Relaxed crystal structures

CaRu2SiC (Cmcm), relaxed in r2SCAN:
{"group": "Cmcm", "cell": {"a": 3.856, "b": 10.969, "c": 7.14}, "sites": [["Ca", "4c", 0, 0.4545, 0.25], ["Ru", "8f", 0, 0.1642, 0.0553], ["Si", "4c", 0, 0.7291, 0.25], ["C", "4a", 0, 0, 0]]}

ThW2SiC (Cmcm), relaxed in r2SCAN:
{"group": "Cmcm", "cell": {"a": 3.823, "b": 11.356, "c": 7.777}, "sites": [["Th", "4c", 0, 0.4634, 0.25], ["W", "8f", 0, 0.1739, 0.0594], ["Si", "4c", 0, 0.7444, 0.25], ["C", "4a", 0, 0, 0]]}

HoRu2SiC (Cmcm), relaxed in r2SCAN:
{"group": "Cmcm", "cell": {"a": 3.772, "b": 11.056, "c": 7.097}, "sites": [["Ho", "4c", 0, 0.4524, 0.25], ["Ru", "8f", 0, 0.1637, 0.0565], ["Si", "4c", 0, 0.7309, 0.25], ["C", "4a", 0, 0, 0]]}

ThFe2SiC (Cmcm), relaxed in r2SCAN:
{"group": "Cmcm", "cell": {"a": 3.766, "b": 10.986, "c": 7.194}, "sites": [["Th", "4c", 0, 0.4533, 0.25], ["Fe", "8f", 0, 0.1679, 0.0557], ["Si", "4c", 0, 0.7306, 0.25], ["C", "4a", 0, 0, 0]]}

YRe2SiC (Cmcm), relaxed in r2SCAN:
{"group": "Cmcm", "cell": {"a": 3.939, "b": 10.848, "c": 7.254}, "sites": [["Y", "4c", 0, 0.4576, 0.25], ["Re", "8f", 0, 0.1738, 0.0612], ["Si", "4c", 0, 0.7349, 0.25], ["C", "4a", 0, 0, 0]]}

YRe2SiC (C2/m), relaxed in r2SCAN:
{"group": "C2/m", "cell": {"a": 10.856, "b": 3.954, "c": 7.238, "beta": 89.56}, "sites": [["Y", "4i", 0.4576, 0, 0.2502], ["Re", "4i", 0.1777, 0, 0.0566], ["Re", "4i", 0.1701, 0, 0.4326], ["Si", "4i", 0.7346, 0, 0.2623], ["C", "2a", 0, 0, 0], ["C", "2c", 0, 0, 0.5]]}

YRe2SiC (Pnma), relaxed in r2SCAN:
{"group": "Pnma", "cell": {"a": 7.208, "b": 3.981, "c": 10.874}, "sites": [["Y", "4c", 0.265, 0.25, 0.2076], ["Re", "4c", 0.0534, 0.25, 0.9349], ["Re", "4c", 0.9288, 0.25, 0.5885], ["Si", "4c", 0.2261, 0.25, 0.4833], ["C", "4c", 0.9894, 0.25, 0.7598]]}

YRe2SiC (Pnma), relaxed in PBEsol:
{"group": "Pnma", "cell": {"a": 7.174, "b": 3.955, "c": 10.831}, "sites": [["Y", "4c", 0.2637, 0.25, 0.2078], ["Re", "4c", 0.0551, 0.25, 0.9341], ["Re", "4c", 0.9292, 0.25, 0.5874], ["Si", "4c", 0.2289, 0.25, 0.4842], ["C", "4c", 0.9902, 0.25, 0.7594]]}

ThRe2SiC (Pnma), no spin, relaxed in r2SCAN:
{"group": "Pnma", "cell": {"a": 7.274, "b": 4.065, "c": 11.018}, "sites": [["Th", "4c", 0.2666, 0.25, 0.2028], ["Re", "4c", 0.051, 0.25, 0.9352], ["Re", "4c", 0.9292, 0.25, 0.5878], ["Si", "4c", 0.2258, 0.25, 0.4814], ["C", "4c", 0.9865, 0.25, 0.7609]]}
